Relaxed structures from a DFT study of an adatom of W on free-standing monolayer 2H-WTe2

They can include metastable forms and reference structures, such as a clean host or a free molecule. Learned potentials proposed many of the starting structures, and made any amorphous part.

A slab (Te72W37, charge -1, net moment 1 μB), relaxed in r2SCAN+rVV10:
109
Lattice="21.2283 0 0 -10.6142 18.3843 0 0 0 20" pbc="T T F"
Te -0.003 2.266 8.004
Te -6.903 14.195 8.043
Te 6.894 14.194 8.046
Te 7.066 2.05 8.22
Te 14.162 2.049 8.222
Te 3.516 2.088 8.211
Te 10.613 2.059 8.198
Te 17.709 2.083 8.206
Te 5.313 5.128 8.193
Te 8.848 5.117 8.204
Te 12.378 5.116 8.202
Te 15.913 5.127 8.191
Te -1.788 5.17 8.223
Te 1.786 5.173 8.218
Te -3.525 8.19 8.183
Te -0.002 8.202 8.189
Te 3.522 8.19 8.186
Te 7.07 8.171 8.2
Te 10.613 8.194 8.214
Te 14.156 8.17 8.201
Te -5.265 11.201 8.209
Te -1.751 11.235 8.193
Te 1.747 11.235 8.194
Te 5.26 11.201 8.209
Te 8.807 11.247 8.211
Te 12.417 11.248 8.21
Te -3.49 14.298 8.224
Te -0.003 14.295 8.18
Te 3.482 14.296 8.223
Te -5.278 17.346 8.195
Te 5.274 17.344 8.196
Te -1.756 17.376 8.198
Te 1.753 17.375 8.197
Te 10.608 14.286 8.251
Te -8.771 17.361 8.255
Te 8.766 17.353 8.255
W 3.631 0.047 10.001
W 10.614 0.022 10.002
W 17.594 0.049 10.001
W 0.018 0.57 9.999
W -1.697 3.109 10
W 1.692 3.12 10.001
W 5.293 3.108 10.002
W 8.851 3.076 10.002
W 12.374 3.077 10.002
W 15.938 3.107 10.001
W 7.077 6.133 10.002
W 10.614 6.139 10.002
W 14.149 6.13 10.002
W 0.002 6.193 10.002
W 3.572 6.18 10.002
W 17.65 6.183 10.001
W -5.284 9.162 10.002
W -1.763 9.204 10.002
W 1.758 9.205 10.003
W 5.283 9.163 10.003
W 8.818 9.201 10.002
W 12.407 9.202 10.002
W -3.499 12.234 10.002
W 3.495 12.233 10.003
W 10.613 12.198 10.002
W -6.995 12.29 10.002
W -0.002 12.267 10.003
W 6.989 12.288 10.002
W -8.416 15.099 10.002
W 8.412 15.1 10.002
W -5.312 15.271 10.002
W -1.716 15.336 10.002
W 1.711 15.336 10.002
W 5.302 15.268 10.002
W 10.615 16.416 10.002
W -3.524 18.368 10.002
W 3.52 18.365 10.002
Te -8.77 17.358 11.748
Te 8.766 17.352 11.748
Te 7.065 2.05 11.784
Te 14.162 2.05 11.781
Te 3.515 2.087 11.792
Te 10.613 2.059 11.806
Te 17.71 2.083 11.796
Te 5.313 5.128 11.811
Te 8.848 5.117 11.801
Te 12.379 5.116 11.802
Te 15.913 5.127 11.812
Te -1.788 5.169 11.779
Te 1.785 5.172 11.786
Te -3.525 8.189 11.821
Te -0.002 8.201 11.815
Te 3.522 8.19 11.819
Te 7.07 8.171 11.804
Te 10.613 8.194 11.79
Te 14.156 8.17 11.802
Te -5.266 11.201 11.794
Te -1.751 11.235 11.811
Te 1.747 11.235 11.812
Te 5.261 11.201 11.796
Te 8.808 11.247 11.793
Te 12.417 11.248 11.793
Te -3.49 14.298 11.78
Te -0.003 14.295 11.825
Te 3.483 14.296 11.782
Te 10.608 14.286 11.753
Te -5.279 17.346 11.808
Te 5.275 17.344 11.807
Te -1.756 17.376 11.806
Te 1.753 17.375 11.807
Te -0.003 2.263 11.997
Te -6.903 14.194 11.96
Te 6.895 14.194 11.958

A slab (Te72W37, charge -1, net moment 3 μB), relaxed in r2SCAN+rVV10:
109
Lattice="21.2283 0 0 -10.6142 18.3843 0 0 0 20" pbc="T T F"
Te -3.536 8.176 7.541
Te 14.145 8.166 7.55
Te -5.302 11.234 7.541
Te 7.045 2.04 7.612
Te 10.601 2.037 7.575
Te 14.156 2.038 7.595
Te 17.682 2.042 7.574
Te -1.768 5.104 7.594
Te 1.766 5.078 7.63
Te 5.289 5.081 7.612
Te 8.828 5.097 7.578
Te 12.369 5.099 7.556
Te 15.913 5.093 7.568
Te 0.006 8.162 7.578
Te 3.536 8.167 7.58
Te 7.064 8.162 7.575
Te 10.6 8.162 7.555
Te -1.762 11.239 7.56
Te 1.776 11.238 7.571
Te 5.309 11.24 7.574
Te 8.843 11.24 7.594
Te 12.368 11.235 7.568
Te -7.079 14.301 7.594
Te -3.543 14.309 7.578
Te 0.006 14.304 7.571
Te 3.557 14.31 7.598
Te 7.098 14.321 7.616
Te 10.609 14.291 7.573
Te -5.334 17.375 7.629
Te -1.773 17.363 7.58
Te 1.775 17.362 7.575
Te 5.337 17.371 7.616
Te 3.503 2.022 7.659
Te -0.012 2.005 7.766
Te -8.884 17.372 7.767
Te 8.917 17.404 7.798
W -5.304 9.194 9.34
W 17.633 0.096 9.44
W 5.281 3.05 9.433
W 8.841 3.06 9.383
W 12.366 3.071 9.368
W 15.939 3.062 9.39
W 19.339 3.098 9.419
W -0.003 6.14 9.402
W 3.537 6.148 9.397
W 7.07 6.126 9.383
W 10.609 6.126 9.361
W 14.135 6.125 9.351
W 17.669 6.158 9.354
W -1.776 9.195 9.355
W 1.768 9.201 9.373
W 5.304 9.199 9.374
W 8.843 9.174 9.368
W 12.372 9.178 9.351
W -3.539 12.249 9.355
W 14.168 12.223 9.354
W 0.004 12.259 9.364
W 3.54 12.251 9.378
W 7.059 12.254 9.386
W 10.62 12.273 9.39
W 8.9 15.223 9.439
W 12.352 15.199 9.419
W -5.299 15.313 9.402
W -1.762 15.316 9.374
W 1.765 15.324 9.378
W 5.318 15.327 9.413
W -3.522 18.373 9.398
W 0.004 18.379 9.375
W 3.528 18.371 9.387
W 3.578 0.014 9.483
W 1.801 3.092 9.483
W 0.066 0.039 9.647
Te 14.152 8.171 11.14
Te 7.086 2.037 11.196
Te 10.614 2.039 11.173
Te 14.137 2.05 11.165
Te 5.307 5.119 11.197
Te 8.847 5.108 11.171
Te 12.377 5.111 11.162
Te 15.903 5.128 11.157
Te -1.823 5.178 11.184
Te 1.782 5.177 11.225
Te -3.551 8.19 11.154
Te -0.011 8.198 11.173
Te 3.538 8.196 11.182
Te 7.073 8.172 11.172
Te 10.615 8.163 11.162
Te -5.298 11.214 11.154
Te -1.77 11.234 11.153
Te 1.764 11.24 11.172
Te 5.301 11.23 11.183
Te 8.844 11.218 11.165
Te 12.392 11.208 11.156
Te -7.042 14.217 11.184
Te -3.521 14.276 11.173
Te 0.002 14.292 11.172
Te 3.529 14.294 11.18
Te 7.068 14.267 11.21
Te -5.24 17.339 11.225
Te -1.747 17.351 11.182
Te 1.761 17.36 11.183
Te 5.276 17.371 11.211
Te 3.54 2.044 11.291
Te 17.647 2.078 11.273
Te 10.623 14.244 11.273
Te 8.728 17.295 11.335
Te -0.077 2.369 11.386
Te -8.602 17.133 11.385
W 0.134 0.078 12.459

A slab (Te72W37, charge -1, net moment 3 μB), relaxed in HSE06:
109
Lattice="21.1208 0 0 -10.5604 18.2912 0 0 0 20" pbc="T T F"
Te 12.309 5.075 7.545
Te -3.516 8.136 7.53
Te 10.55 8.122 7.544
Te 14.076 8.127 7.542
Te -5.272 11.178 7.529
Te 3.492 2.016 7.641
Te 7.014 2.031 7.599
Te 10.55 2.028 7.563
Te 14.086 2.029 7.584
Te 17.594 2.032 7.564
Te -1.757 5.077 7.583
Te 1.76 5.055 7.613
Te 5.266 5.058 7.599
Te 8.787 5.073 7.567
Te 15.837 5.069 7.559
Te 0.008 8.12 7.567
Te 3.521 8.128 7.568
Te 7.032 8.122 7.563
Te -1.751 11.183 7.55
Te 1.769 11.182 7.558
Te 5.284 11.184 7.56
Te 8.801 11.185 7.584
Te 12.308 11.18 7.558
Te -7.042 14.23 7.584
Te -3.524 14.238 7.567
Te 0.008 14.232 7.559
Te 3.542 14.239 7.588
Te 7.065 14.249 7.603
Te 10.557 14.22 7.561
Te -5.303 17.288 7.614
Te -1.761 17.276 7.569
Te 1.767 17.275 7.561
Te 5.312 17.285 7.603
Te -0.006 1.989 7.76
Te -8.841 17.29 7.757
Te 8.874 17.318 7.783
W -3.536 6.13 9.342
W 10.559 6.096 9.348
W 14.066 6.094 9.338
W -1.765 9.148 9.342
W 12.311 9.134 9.338
W -5.272 9.15 9.327
W -7.02 12.162 9.341
W -3.52 12.189 9.342
W 17.546 0.093 9.425
W 5.26 3.037 9.416
W 8.799 3.046 9.368
W 15.859 3.047 9.377
W 12.305 3.057 9.354
W 19.244 3.083 9.406
W 0.001 6.106 9.387
W 3.52 6.118 9.382
W 7.038 6.097 9.368
W 8.801 9.127 9.354
W 1.762 9.156 9.359
W 5.281 9.154 9.359
W 0.008 12.199 9.35
W 3.525 12.188 9.363
W 7.023 12.192 9.37
W 10.569 12.212 9.376
W 8.857 15.149 9.423
W 12.289 15.125 9.404
W -5.271 15.239 9.387
W -1.751 15.238 9.359
W 1.757 15.249 9.363
W 5.296 15.253 9.397
W -3.503 18.281 9.382
W 0.007 18.287 9.36
W 3.51 18.277 9.371
W 3.569 0.022 9.464
W 1.805 3.082 9.464
W 0.055 0.029 9.642
Te 14.067 2.04 11.147
Te 12.317 5.086 11.146
Te 15.827 5.103 11.141
Te -3.53 8.15 11.139
Te 10.564 8.123 11.146
Te 14.083 8.131 11.123
Te -5.268 11.159 11.139
Te -1.759 11.179 11.136
Te 8.801 11.163 11.146
Te 12.332 11.155 11.14
Te 7.054 2.028 11.178
Te 10.562 2.03 11.156
Te -1.809 5.149 11.168
Te 5.283 5.095 11.178
Te 8.805 5.084 11.154
Te 1.776 5.151 11.208
Te 7.04 8.132 11.156
Te -0.008 8.155 11.155
Te 3.523 8.156 11.163
Te 1.758 11.184 11.155
Te 5.275 11.174 11.167
Te -7.008 14.15 11.165
Te -3.502 14.206 11.156
Te 0.004 14.221 11.155
Te 3.515 14.223 11.16
Te 7.036 14.195 11.192
Te -5.213 17.254 11.208
Te -1.737 17.264 11.163
Te 1.754 17.272 11.167
Te 5.249 17.286 11.194
Te 3.529 2.037 11.27
Te 17.561 2.066 11.255
Te 10.57 14.176 11.256
Te 8.675 17.202 11.323
Te -0.067 2.349 11.354
Te -8.564 17.059 11.356
W 0.117 0.069 12.471

A slab (Te72W37, charge -1, net moment 1 μB), relaxed in HSE06:
109
Lattice="21.1208 0 0 -10.5604 18.2912 0 0 0 20" pbc="T T F"
Te 8.6 17.162 8.019
Te 1.746 5.303 8.051
Te -5.088 17.153 8.052
Te 3.528 2.037 8.249
Te 7.047 1.969 8.225
Te 10.56 2.022 8.206
Te 14.054 2.025 8.186
Te 17.568 1.996 8.205
Te -1.775 5.119 8.189
Te 5.227 5.117 8.232
Te 8.767 5.062 8.206
Te 12.298 5.074 8.205
Te 15.828 5.067 8.231
Te -3.548 8.136 8.196
Te 7.03 8.132 8.199
Te 10.543 8.116 8.212
Te 14.057 8.118 8.194
Te -0.031 8.182 8.231
Te 3.519 8.204 8.185
Te -5.289 11.152 8.202
Te -1.763 11.176 8.175
Te 1.744 11.197 8.192
Te 5.254 11.18 8.199
Te 8.78 11.159 8.187
Te 12.302 11.178 8.222
Te -7.012 14.196 8.19
Te -3.489 14.174 8.227
Te 0.011 14.203 8.197
Te 3.493 14.211 8.183
Te 6.982 14.173 8.207
Te 10.504 14.222 8.222
Te -1.694 17.237 8.188
Te 1.752 17.251 8.19
Te 5.213 17.254 8.227
Te -0.03 2.12 8.269
Te -8.736 17.207 8.261
W 14.016 0.01 10
W 1.703 0.979 9.999
W 8.802 3.023 9.999
W 12.32 3.041 10
W 15.804 2.999 10
W 5.325 3.068 9.998
W 19.251 3.117 9.999
W 1.745 3.539 9.997
W -3.514 6.124 10
W 0.014 6.122 9.999
W 7.023 6.117 9.999
W 10.532 6.076 10
W 14.049 6.101 10
W 3.413 6.211 9.998
W 8.782 9.148 10
W 12.312 9.128 10
W 15.811 9.124 10
W -1.815 9.19 10
W 1.771 9.197 9.999
W 5.277 9.164 9.999
W -3.506 12.13 10
W 7.02 12.147 10
W -7.023 12.187 10
W -0.017 12.179 10
W 3.492 12.205 10
W 10.506 12.176 10
W 12.337 15.129 9.999
W -5.243 15.243 9.999
W -1.715 15.224 9.999
W 1.76 15.223 10
W 5.225 15.196 10
W 8.687 15.264 10
W -6.62 18.032 9.997
W 10.087 17.981 10
W -3.473 18.152 9.998
W 7.024 18.218 10
W 0.025 18.272 10
Te 3.528 2.037 11.748
Te -0.031 2.119 11.729
Te -8.737 17.207 11.738
Te 7.046 1.969 11.773
Te 10.559 2.022 11.793
Te 14.054 2.025 11.815
Te 17.568 1.996 11.795
Te -1.774 5.119 11.81
Te 5.226 5.117 11.765
Te 8.767 5.062 11.792
Te 12.298 5.074 11.795
Te 15.829 5.067 11.769
Te -3.547 8.136 11.804
Te 7.03 8.132 11.8
Te 10.542 8.116 11.788
Te 14.057 8.118 11.807
Te -0.03 8.182 11.767
Te 3.518 8.203 11.813
Te -5.289 11.152 11.799
Te -1.763 11.176 11.825
Te 1.744 11.197 11.807
Te 5.254 11.18 11.8
Te 8.78 11.159 11.813
Te 12.302 11.178 11.778
Te -7.012 14.197 11.809
Te -3.489 14.174 11.772
Te 0.01 14.203 11.802
Te 3.492 14.211 11.816
Te 6.982 14.173 11.793
Te 10.505 14.222 11.778
Te -1.695 17.237 11.81
Te 1.751 17.251 11.81
Te 5.213 17.254 11.774
Te 1.746 5.302 11.945
Te -5.089 17.154 11.944
Te 8.599 17.161 11.981

A slab (Te72W37, charge -2, net moment 2 μB), relaxed in r2SCAN+rVV10:
109
Lattice="21.2283 0 0 -10.6142 18.3843 0 0 0 20" pbc="T T F"
Te -1.748 5.254 8.087
Te -6.934 14.236 8.087
Te 6.88 14.192 8.062
Te 5.121 17.24 8.063
Te 8.654 17.248 8.101
Te 3.616 2.083 8.162
Te 7.123 2.056 8.214
Te 10.653 2.056 8.192
Te 5.346 5.133 8.214
Te 8.893 5.129 8.211
Te 12.439 5.11 8.213
Te 1.787 5.157 8.208
Te 15.981 5.15 8.159
Te -3.512 8.204 8.211
Te 0.027 8.207 8.202
Te 3.556 8.177 8.196
Te 7.111 8.19 8.192
Te 10.649 8.21 8.213
Te 14.175 8.179 8.207
Te -5.261 11.234 8.21
Te -1.751 11.24 8.182
Te 1.743 11.22 8.18
Te 5.261 11.182 8.176
Te 12.456 11.257 8.159
Te 3.452 14.244 8.245
Te -3.489 14.297 8.203
Te -0.021 14.276 8.18
Te -5.25 17.346 8.207
Te 1.704 17.342 8.177
Te -1.75 17.368 8.195
Te 14.227 1.997 8.273
Te 17.77 1.971 8.317
Te 0.081 2.117 8.263
Te 8.847 11.315 8.273
Te 10.597 14.397 8.316
Te -8.735 17.388 8.262
W 10.617 0.015 10
W 3.685 0.104 10
W 19.734 0.77 10
W 1.937 3.131 10
W 5.342 3.079 10
W 8.901 3.078 10
W 12.404 3.059 10
W 15.981 3.196 10
W -1.675 3.424 10
W 14.226 6.134 10
W -3.482 6.153 10
W -0.032 6.178 10
W 3.559 6.169 10
W 7.12 6.162 10
W 10.669 6.155 10
W -5.286 9.199 10
W -1.737 9.231 10
W 1.792 9.212 10
W 5.326 9.181 10
W 8.856 9.206 10
W 12.429 9.246 10
W -0.005 12.248 10
W 3.499 12.163 10
W 10.764 12.235 10
W -7.021 12.285 10
W -3.484 12.256 10
W 6.917 12.302 10
W -8.482 15.214 10
W 8.368 15.215 10
W -5.276 15.261 10
W -1.735 15.323 10
W 1.672 15.326 10
W 5.267 15.292 10
W 10.538 16.697 10
W 6.751 18.017 10
W 3.503 18.217 10
W -3.488 18.375 10
Te 14.227 1.997 11.728
Te 17.77 1.971 11.684
Te 0.081 2.118 11.738
Te 8.847 11.315 11.727
Te 10.597 14.397 11.683
Te -8.735 17.388 11.737
Te 3.616 2.082 11.838
Te 7.123 2.056 11.786
Te 10.653 2.056 11.808
Te 5.346 5.133 11.786
Te 8.893 5.129 11.789
Te 12.439 5.11 11.787
Te 1.787 5.157 11.793
Te 15.981 5.151 11.842
Te -3.512 8.204 11.789
Te 0.027 8.207 11.798
Te 3.556 8.177 11.804
Te 7.111 8.19 11.807
Te 10.649 8.21 11.787
Te 14.175 8.179 11.793
Te -5.261 11.234 11.789
Te -1.752 11.24 11.818
Te 1.743 11.22 11.82
Te 5.261 11.182 11.823
Te 12.456 11.258 11.841
Te 3.452 14.244 11.755
Te -3.489 14.297 11.797
Te -0.021 14.276 11.82
Te -5.25 17.346 11.793
Te 1.704 17.342 11.823
Te -1.75 17.368 11.805
Te -1.748 5.254 11.913
Te -6.934 14.236 11.913
Te 6.88 14.192 11.938
Te 5.121 17.24 11.938
Te 8.654 17.248 11.899

A slab (Te72W37, charge -2, net moment 6 μB), relaxed in r2SCAN+rVV10:
109
Lattice="21.2283 0 0 -10.6142 18.3843 0 0 0 20" pbc="T T F"
Te 10.612 2.04 7.346
Te 7.072 8.171 7.346
Te 14.151 8.17 7.346
Te 3.539 2.044 7.36
Te 7.066 2.044 7.383
Te 14.158 2.043 7.383
Te 17.685 2.042 7.36
Te -1.768 5.091 7.401
Te 1.763 5.092 7.402
Te 5.303 5.098 7.383
Te 8.84 5.104 7.363
Te 12.384 5.104 7.362
Te 15.921 5.097 7.381
Te -3.539 8.169 7.367
Te -0.003 8.163 7.359
Te 3.534 8.17 7.368
Te 10.612 8.173 7.362
Te -5.309 11.235 7.367
Te -1.774 11.232 7.369
Te 1.769 11.232 7.369
Te 5.304 11.236 7.369
Te 8.849 11.24 7.383
Te 12.374 11.24 7.382
Te -7.089 14.308 7.401
Te -3.546 14.3 7.359
Te -0.002 14.3 7.368
Te 3.541 14.301 7.359
Te 7.084 14.309 7.4
Te 10.61 14.295 7.358
Te -5.323 17.366 7.402
Te -1.772 17.36 7.369
Te 1.768 17.36 7.37
Te 5.319 17.365 7.4
Te -0.001 2.015 7.519
Te -8.869 17.376 7.521
Te 8.866 17.376 7.521
W 10.611 0.015 9.156
W 3.588 0.08 9.216
W 17.637 0.077 9.215
W 5.28 3.049 9.181
W 15.944 3.049 9.18
W 1.861 3.067 9.216
W 8.863 3.057 9.156
W 12.361 3.057 9.156
W 19.363 3.066 9.214
W -3.544 6.138 9.168
W 3.54 6.139 9.169
W 7.079 6.147 9.156
W 10.612 6.127 9.151
W 14.145 6.146 9.155
W -0.003 6.152 9.184
W -1.758 9.184 9.16
W 1.752 9.184 9.16
W 5.318 9.183 9.155
W 8.828 9.177 9.156
W 12.395 9.177 9.155
W 15.906 9.183 9.155
W -7.07 12.246 9.168
W 7.066 12.248 9.168
W -3.54 12.27 9.16
W -0.002 12.255 9.156
W 3.534 12.271 9.16
W 10.612 12.286 9.18
W 8.885 15.236 9.214
W 12.335 15.233 9.213
W -5.287 15.306 9.184
W -1.784 15.31 9.16
W 1.779 15.309 9.16
W 5.283 15.307 9.185
W -3.528 18.381 9.169
W 3.526 18.38 9.169
W -0.001 0.001 9.35
Te 8.845 5.107 10.944
Te 12.379 5.107 10.944
Te 10.612 8.167 10.944
Te -1.771 11.233 10.947
Te 1.766 11.234 10.948
Te -0.003 14.296 10.948
Te 7.089 2.048 10.953
Te 10.612 2.041 10.965
Te 14.136 2.048 10.952
Te -0.002 2.187 11.033
Te -1.788 5.141 10.977
Te 1.782 5.143 10.978
Te 5.318 5.116 10.953
Te 15.907 5.115 10.953
Te -3.544 8.182 10.952
Te -0.003 8.187 10.977
Te 3.539 8.183 10.953
Te 7.073 8.171 10.964
Te 14.151 8.17 10.963
Te -5.301 11.224 10.953
Te 5.296 11.225 10.952
Te 8.841 11.219 10.952
Te 12.382 11.219 10.952
Te -7.056 14.265 10.977
Te -3.525 14.288 10.976
Te 3.521 14.289 10.977
Te 7.05 14.267 10.979
Te -8.721 17.288 11.031
Te 8.719 17.29 11.032
Te -5.269 17.356 10.978
Te -1.758 17.358 10.953
Te 1.755 17.359 10.952
Te 5.266 17.357 10.979
Te 3.575 2.065 11.056
Te 17.649 2.063 11.054
Te 10.611 14.254 11.056
W 0.002 0.001 12.654

A slab (Te72W37, charge -2, net moment 4 μB), relaxed in r2SCAN+rVV10:
109
Lattice="21.2283 0 0 -10.6142 18.3843 0 0 0 20" pbc="T T F"
Te 17.686 2.09 7.331
Te 10.652 14.271 7.332
Te 3.52 2.033 7.431
Te 7.065 2.043 7.429
Te 10.62 2.039 7.406
Te 14.171 2.048 7.428
Te 1.763 5.089 7.439
Te 5.301 5.098 7.429
Te 8.844 5.106 7.409
Te 12.384 5.108 7.404
Te 15.919 5.101 7.435
Te -3.536 8.175 7.403
Te -0.004 8.165 7.409
Te 3.535 8.17 7.414
Te 7.076 8.178 7.406
Te 10.615 8.171 7.404
Te 14.159 8.175 7.396
Te -5.303 11.234 7.403
Te -1.772 11.233 7.41
Te 1.771 11.232 7.421
Te 5.307 11.247 7.416
Te 8.858 11.248 7.427
Te 12.377 11.235 7.435
Te -3.546 14.299 7.409
Te -0.001 14.302 7.421
Te 3.514 14.285 7.364
Te -5.326 17.367 7.44
Te -1.771 17.361 7.414
Te 1.779 17.357 7.416
Te -0.019 2.002 7.544
Te -1.768 5.089 7.458
Te -7.09 14.308 7.458
Te 7.088 14.334 7.486
Te -8.89 17.367 7.545
Te 5.344 17.357 7.487
Te 8.832 17.355 7.601
W 10.616 0 9.205
W 14.136 0.008 9.216
W 15.981 3.042 9.227
W 5.285 3.052 9.228
W 8.856 3.064 9.206
W 12.379 3.073 9.205
W 0.012 6.148 9.23
W 3.536 6.136 9.217
W 7.082 6.138 9.206
W 10.616 6.129 9.201
W 14.137 6.149 9.204
W -3.548 6.158 9.213
W -5.305 9.193 9.202
W -1.769 9.19 9.207
W 1.757 9.183 9.209
W 5.308 9.194 9.205
W 8.851 9.184 9.205
W 12.393 9.169 9.204
W -7.056 12.233 9.213
W 7.075 12.238 9.216
W -3.54 12.257 9.207
W -0.008 12.252 9.206
W 3.529 12.29 9.21
W 10.625 12.318 9.227
W -5.285 15.321 9.23
W -1.783 15.315 9.209
W 1.793 15.296 9.21
W 5.192 15.254 9.234
W -3.533 18.378 9.217
W 3.568 0.033 9.261
W 17.637 0.232 9.255
W 19.343 3.04 9.253
W 1.812 3.074 9.261
W 9.018 15.157 9.255
W 12.304 15.231 9.253
W 0.011 0.007 9.387
Te 7.086 2.046 11.004
Te 10.621 2.04 11.003
Te 14.152 2.052 11.003
Te -1.787 5.134 11.006
Te 1.78 5.139 11.033
Te 5.314 5.114 11.004
Te 8.849 5.109 10.998
Te 12.381 5.111 11.001
Te 15.907 5.118 10.993
Te -3.541 8.185 11.011
Te -0.006 8.186 11.02
Te 3.54 8.182 11.005
Te 7.077 8.178 11.003
Te 10.616 8.167 11.001
Te 14.159 8.175 11.009
Te -5.296 11.225 11.01
Te -1.771 11.234 11.002
Te 1.767 11.233 10.995
Te 5.3 11.236 11.003
Te 8.852 11.23 11.003
Te 12.386 11.217 10.993
Te -7.062 14.269 11.007
Te -3.528 14.286 11.02
Te -0.003 14.298 10.995
Te 7.061 14.291 10.986
Te 8.693 17.275 11.015
Te -5.274 17.357 11.033
Te -1.758 17.359 11.005
Te 1.767 17.356 11.003
Te 5.294 17.354 10.986
Te 3.553 2.052 11.077
Te -0.022 2.177 11.098
Te 3.492 14.273 11.072
Te -8.741 17.276 11.097
Te 17.659 2.109 11.171
Te 10.655 14.238 11.171
W 10.56 18.353 12.669

A slab (Te72W37), relaxed in r2SCAN+rVV10:
109
Lattice="21.2283 0 0 -10.6142 18.3843 0 0 0 20" pbc="T T F"
Te 0 2.31 8.125
Te -1.774 5.326 8.095
Te 1.773 5.326 8.095
Te 10.614 14.209 8.142
Te -5.19 17.28 8.08
Te 5.188 17.28 8.079
Te 7.055 2.016 8.209
Te 10.614 2.033 8.182
Te 14.172 2.016 8.209
Te 5.283 5.091 8.197
Te 8.835 5.084 8.218
Te 12.392 5.084 8.218
Te 15.944 5.091 8.196
Te 10.614 8.141 8.182
Te -3.566 8.221 8.213
Te 3.565 8.221 8.213
Te 7.08 8.151 8.199
Te 14.148 8.151 8.2
Te -0.001 8.268 8.19
Te -5.307 11.227 8.17
Te 5.306 11.227 8.17
Te 8.836 11.198 8.217
Te 12.392 11.198 8.217
Te -1.768 11.256 8.195
Te 1.766 11.256 8.194
Te -7.043 14.269 8.223
Te -3.513 14.259 8.201
Te -0.001 14.292 8.177
Te 3.512 14.259 8.201
Te 7.041 14.269 8.222
Te -8.834 17.256 8.241
Te -1.754 17.345 8.216
Te 1.753 17.345 8.216
Te 8.832 17.256 8.24
Te 3.448 1.985 8.297
Te 17.78 1.985 8.297
W 10.614 0.016 10
W 1.415 0.886 10
W 19.813 0.885 10
W 8.848 3.023 10
W 12.379 3.023 10
W 5.297 3.061 10
W 15.93 3.061 10
W -1.702 3.485 10
W 1.702 3.485 10
W 7.041 6.11 10
W 10.614 6.122 10
W 14.186 6.11 10
W -3.531 6.161 10
W -0.001 6.236 10
W 3.53 6.161 10
W 8.858 9.14 10
W 12.369 9.14 10
W -1.771 9.234 10
W 1.77 9.235 10
W 5.337 9.223 10
W 15.891 9.223 10
W -7.033 12.211 10
W -3.55 12.221 10
W 3.548 12.221 10
W 7.031 12.211 10
W 10.614 12.237 10
W -0.001 12.277 10
W 8.902 15.159 10
W 12.325 15.159 10
W -5.233 15.339 10
W -1.747 15.281 10
W 1.745 15.282 10
W 5.232 15.339 10
W -6.828 18.096 10
W 6.827 18.096 10
W -3.561 18.34 10
W 3.559 18.339 10
Te 3.448 1.985 11.703
Te 17.78 1.984 11.702
Te 7.056 2.016 11.791
Te 10.614 2.033 11.818
Te 14.172 2.016 11.791
Te 5.283 5.091 11.804
Te 8.835 5.084 11.782
Te 12.392 5.084 11.782
Te 15.944 5.091 11.804
Te 10.614 8.141 11.818
Te -3.566 8.22 11.787
Te 3.565 8.221 11.787
Te 7.08 8.151 11.801
Te 14.148 8.151 11.801
Te -0.001 8.268 11.811
Te -5.307 11.227 11.83
Te 5.306 11.227 11.83
Te 8.836 11.198 11.782
Te 12.391 11.198 11.783
Te -1.768 11.256 11.806
Te 1.766 11.256 11.806
Te -7.043 14.269 11.777
Te -3.513 14.259 11.799
Te -0.001 14.292 11.823
Te 3.512 14.259 11.799
Te 7.041 14.269 11.777
Te -8.834 17.256 11.76
Te -1.754 17.345 11.784
Te 1.753 17.345 11.784
Te 8.832 17.256 11.759
Te -0.001 2.31 11.875
Te -1.774 5.325 11.905
Te 1.773 5.326 11.905
Te 10.613 14.209 11.858
Te -5.189 17.28 11.921
Te 5.188 17.28 11.92
